Relaxed crystal structures

Lu16V15SbO64 (I-4m2), relaxed in r2SCAN:
{"group": "I-4m2", "cell": {"a": 14.043, "c": 12.493}, "sites": [["Lu", "2a", 0, 0, 0], ["Lu", "2b", 0, 0, 0.5], ["Lu", "4f", 0, 0.5, 0.0063], ["Lu", "8h", 0.2501, 0.7501, 0.25], ["Lu", "8i", 0.2481, 0, 0.1231], ["Lu", "8i", 0.2493, 0, 0.6242], ["V", "2c", 0, 0.5, 0.25], ["V", "4e", 0, 0, 0.251], ["V", "8g", 0.2498, 0.2498, 0], ["V", "8i", 0.2479, 0, 0.8728], ["V", "8i", 0.2502, 0, 0.3752], ["Sb", "2d", 0, 0.5, 0.75], ["O", "8i", 0.0932, 0, 0.1635], ["O", "8i", 0.0932, 0, 0.6615], ["O", "8i", 0.1564, 0, 0.4621], ["O", "8i", 0.1558, 0, 0.9628], ["O", "8i", 0.3431, 0, 0.4633], ["O", "8i", 0.3426, 0, 0.9566], ["O", "8i", 0.4033, 0, 0.1483], ["O", "8i", 0.4062, 0, 0.6633], ["O", "16j", 0.0932, 0.2518, 0.7125], ["O", "16j", 0.0936, 0.2479, 0.2145], ["O", "16j", 0.1566, 0.2493, 0.9124], ["O", "16j", 0.1568, 0.2503, 0.4127]]}

Lu15InV16O64 (I-4m2), relaxed in r2SCAN:
{"group": "I-4m2", "cell": {"a": 14.008, "c": 12.439}, "sites": [["Lu", "2a", 0, 0, 0], ["Lu", "4f", 0, 0.5, 0.0005], ["Lu", "8h", 0.2501, 0.7501, 0.25], ["Lu", "8i", 0.2496, 0, 0.3741], ["Lu", "8i", 0.2496, 0, 0.8749], ["In", "2b", 0, 0, 0.5], ["V", "2c", 0, 0.5, 0.25], ["V", "2d", 0, 0.5, 0.75], ["V", "4e", 0, 0, 0.2491], ["V", "8g", 0.25, 0.25, 0], ["V", "8i", 0.2467, 0, 0.6241], ["V", "8i", 0.2505, 0, 0.1248], ["O", "8i", 0.0935, 0, 0.8389], ["O", "8i", 0.0951, 0, 0.3342], ["O", "8i", 0.1523, 0, 0.5359], ["O", "8i", 0.1569, 0, 0.0374], ["O", "8i", 0.341, 0, 0.5374], ["O", "8i", 0.3438, 0, 0.0367], ["O", "8i", 0.4065, 0, 0.8377], ["O", "8i", 0.4066, 0, 0.3381], ["O", "16j", 0.0933, 0.2483, 0.2881], ["O", "16j", 0.0936, 0.2509, 0.7877], ["O", "16j", 0.1564, 0.2499, 0.5875], ["O", "16j", 0.1566, 0.2501, 0.088]]}

Lu15BiV16O64 (I-4m2), relaxed in r2SCAN:
{"group": "I-4m2", "cell": {"a": 14.068, "c": 12.459}, "sites": [["Lu", "2a", 0, 0, 0], ["Lu", "4f", 0, 0.5, 0.0002], ["Lu", "8h", 0.2499, 0.7499, 0.25], ["Lu", "8i", 0.2506, 0, 0.124], ["Lu", "8i", 0.2513, 0, 0.6254], ["Bi", "2b", 0, 0, 0.5], ["V", "2c", 0, 0.5, 0.25], ["V", "2d", 0, 0.5, 0.75], ["V", "4e", 0, 0, 0.2461], ["V", "8g", 0.2502, 0.2502, 0], ["V", "8i", 0.2504, 0, 0.8747], ["V", "8i", 0.2535, 0, 0.3737], ["O", "8i", 0.0937, 0, 0.1595], ["O", "8i", 0.0949, 0, 0.6682], ["O", "8i", 0.1569, 0, 0.9617], ["O", "8i", 0.1628, 0, 0.4641], ["O", "8i", 0.3434, 0, 0.9629], ["O", "8i", 0.3463, 0, 0.4615], ["O", "8i", 0.4066, 0, 0.1627], ["O", "8i", 0.4069, 0, 0.6624], ["O", "16j", 0.0934, 0.2511, 0.2126], ["O", "16j", 0.0934, 0.251, 0.7136], ["O", "16j", 0.1566, 0.2499, 0.4121], ["O", "16j", 0.1568, 0.2501, 0.9127]]}

Lu15ScV16O64 (I-4m2), relaxed in r2SCAN:
{"group": "I-4m2", "cell": {"a": 14.006, "c": 12.416}, "sites": [["Lu", "2a", 0, 0, 0], ["Lu", "4f", 0, 0.5, 0.0003], ["Lu", "8h", 0.2499, 0.7499, 0.25], ["Lu", "8i", 0.2492, 0, 0.375], ["Lu", "8i", 0.2495, 0, 0.8743], ["Sc", "2b", 0, 0, 0.5], ["V", "2c", 0, 0.5, 0.25], ["V", "2d", 0, 0.5, 0.75], ["V", "4e", 0, 0, 0.2521], ["V", "8g", 0.2499, 0.2499, 0], ["V", "8i", 0.2468, 0, 0.6241], ["V", "8i", 0.2499, 0, 0.1248], ["O", "8i", 0.0928, 0, 0.3406], ["O", "8i", 0.0933, 0, 0.8364], ["O", "8i", 0.1516, 0, 0.5379], ["O", "8i", 0.1565, 0, 0.0367], ["O", "8i", 0.341, 0, 0.5366], ["O", "8i", 0.3436, 0, 0.0373], ["O", "8i", 0.4064, 0, 0.3379], ["O", "8i", 0.4065, 0, 0.8379], ["O", "16j", 0.0934, 0.2488, 0.2879], ["O", "16j", 0.0935, 0.2495, 0.7873], ["O", "16j", 0.1564, 0.25, 0.088], ["O", "16j", 0.1565, 0.2501, 0.5876]]}

Lu15YV16O64 (I-4m2), relaxed in r2SCAN:
{"group": "I-4m2", "cell": {"a": 14.046, "c": 12.439}, "sites": [["Lu", "2a", 0, 0, 0], ["Lu", "4f", 0, 0.5, 0.0001], ["Lu", "8h", 0.25, 0.75, 0.25], ["Lu", "8i", 0.2503, 0, 0.1247], ["Lu", "8i", 0.2504, 0, 0.6251], ["Y", "2b", 0, 0, 0.5], ["V", "2c", 0, 0.5, 0.25], ["V", "2d", 0, 0.5, 0.75], ["V", "4e", 0, 0, 0.2486], ["V", "8g", 0.25, 0.25, 0], ["V", "8i", 0.2501, 0, 0.8749], ["V", "8i", 0.2514, 0, 0.3746], ["O", "8i", 0.0936, 0, 0.1613], ["O", "8i", 0.0937, 0, 0.6642], ["O", "8i", 0.1566, 0, 0.9623], ["O", "8i", 0.1591, 0, 0.4634], ["O", "8i", 0.3434, 0, 0.9628], ["O", "8i", 0.3447, 0, 0.4623], ["O", "8i", 0.4066, 0, 0.1624], ["O", "8i", 0.4066, 0, 0.6623], ["O", "16j", 0.0934, 0.2503, 0.2127], ["O", "16j", 0.0934, 0.2504, 0.713], ["O", "16j", 0.1566, 0.25, 0.4122], ["O", "16j", 0.1566, 0.25, 0.9124]]}

Lu16NbV15O64 (I-4m2), relaxed in r2SCAN:
{"group": "I-4m2", "cell": {"a": 14.046, "c": 12.481}, "sites": [["Lu", "2a", 0, 0, 0], ["Lu", "2b", 0, 0, 0.5], ["Lu", "4f", 0, 0.5, 0.5046], ["Lu", "8h", 0.2499, 0.7499, 0.25], ["Lu", "8i", 0.2479, 0, 0.6224], ["Lu", "8i", 0.2495, 0, 0.1241], ["Nb", "2c", 0, 0.5, 0.25], ["V", "2d", 0, 0.5, 0.75], ["V", "4e", 0, 0, 0.2492], ["V", "8g", 0.2501, 0.2501, 0], ["V", "8i", 0.2483, 0, 0.3728], ["V", "8i", 0.2499, 0, 0.8747], ["O", "8i", 0.0933, 0, 0.1615], ["O", "8i", 0.093, 0, 0.6631], ["O", "8i", 0.156, 0, 0.4626], ["O", "8i", 0.1566, 0, 0.9624], ["O", "8i", 0.343, 0, 0.4569], ["O", "8i", 0.3437, 0, 0.962], ["O", "8i", 0.4021, 0, 0.6527], ["O", "8i", 0.4064, 0, 0.1629], ["O", "16j", 0.0933, 0.2507, 0.2127], ["O", "16j", 0.0935, 0.2483, 0.7145], ["O", "16j", 0.1567, 0.2495, 0.4124], ["O", "16j", 0.1566, 0.2504, 0.9127]]}

Lu16TaV15O64 (I-4m2), relaxed in r2SCAN:
{"group": "I-4m2", "cell": {"a": 14.047, "c": 12.482}, "sites": [["Lu", "2a", 0, 0, 0], ["Lu", "2b", 0, 0, 0.5], ["Lu", "4f", 0, 0.5, 0.5048], ["Lu", "8h", 0.2499, 0.7499, 0.25], ["Lu", "8i", 0.2479, 0, 0.6223], ["Lu", "8i", 0.2494, 0, 0.1241], ["Ta", "2c", 0, 0.5, 0.25], ["V", "2d", 0, 0.5, 0.75], ["V", "4e", 0, 0, 0.2492], ["V", "8g", 0.2501, 0.2501, 0], ["V", "8i", 0.2484, 0, 0.3727], ["V", "8i", 0.2499, 0, 0.8748], ["O", "8i", 0.0933, 0, 0.1616], ["O", "8i", 0.093, 0, 0.6631], ["O", "8i", 0.156, 0, 0.4625], ["O", "8i", 0.1566, 0, 0.9625], ["O", "8i", 0.343, 0, 0.4568], ["O", "8i", 0.3437, 0, 0.9619], ["O", "8i", 0.4016, 0, 0.6531], ["O", "8i", 0.4064, 0, 0.1629], ["O", "16j", 0.0935, 0.2483, 0.7145], ["O", "16j", 0.0934, 0.2506, 0.2126], ["O", "16j", 0.1567, 0.2494, 0.4123], ["O", "16j", 0.1566, 0.2505, 0.9128]]}

Lu16V15O60(PO4) (I-4m2), relaxed in r2SCAN:
{"group": "I-4m2", "cell": {"a": 14.005, "c": 12.399}, "sites": [["Lu", "2a", 0, 0, 0], ["Lu", "2b", 0, 0, 0.5], ["Lu", "4f", 0, 0.5, 0.5027], ["Lu", "8h", 0.2498, 0.7498, 0.25], ["Lu", "8i", 0.2501, 0, 0.6262], ["Lu", "8i", 0.2538, 0, 0.1284], ["V", "2c", 0, 0.5, 0.25], ["V", "4e", 0, 0, 0.2489], ["V", "8g", 0.25, 0.25, 0], ["V", "8i", 0.25, 0, 0.3758], ["V", "8i", 0.2513, 0, 0.8771], ["P", "2d", 0, 0.5, 0.75], ["O", "8i", 0.0943, 0, 0.1618], ["O", "8i", 0.0936, 0, 0.6631], ["O", "8i", 0.1563, 0, 0.4633], ["O", "8i", 0.157, 0, 0.9627], ["O", "8i", 0.3433, 0, 0.4636], ["O", "8i", 0.344, 0, 0.9678], ["O", "8i", 0.4065, 0, 0.662], ["O", "8i", 0.4139, 0, 0.1719], ["O", "16j", 0.0934, 0.2513, 0.2111], ["O", "16j", 0.0936, 0.2502, 0.7122], ["O", "16j", 0.1565, 0.2497, 0.412], ["O", "16j", 0.1563, 0.2504, 0.9121]]}

Lu16V15O60(AsO4) (I-4m2), relaxed in r2SCAN:
{"group": "I-4m2", "cell": {"a": 14.024, "c": 12.433}, "sites": [["Lu", "2a", 0, 0, 0], ["Lu", "2b", 0, 0, 0.5], ["Lu", "4f", 0, 0.5, 0.0012], ["Lu", "8h", 0.2499, 0.7499, 0.25], ["Lu", "8i", 0.2498, 0, 0.6254], ["Lu", "8i", 0.2511, 0, 0.1263], ["V", "2c", 0, 0.5, 0.25], ["V", "4e", 0, 0, 0.2497], ["V", "8g", 0.2499, 0.2499, 0], ["V", "8i", 0.25, 0, 0.3756], ["V", "8i", 0.25, 0, 0.8755], ["As", "2d", 0, 0.5, 0.75], ["O", "8i", 0.0934, 0, 0.6625], ["O", "8i", 0.0938, 0, 0.1623], ["O", "8i", 0.1564, 0, 0.4629], ["O", "8i", 0.1565, 0, 0.9628], ["O", "8i", 0.3431, 0, 0.4636], ["O", "8i", 0.3433, 0, 0.9637], ["O", "8i", 0.4065, 0, 0.6625], ["O", "8i", 0.4089, 0, 0.1615], ["O", "16j", 0.0935, 0.2501, 0.2124], ["O", "16j", 0.0934, 0.2505, 0.7124], ["O", "16j", 0.1564, 0.2499, 0.9122], ["O", "16j", 0.1566, 0.25, 0.4122]]}
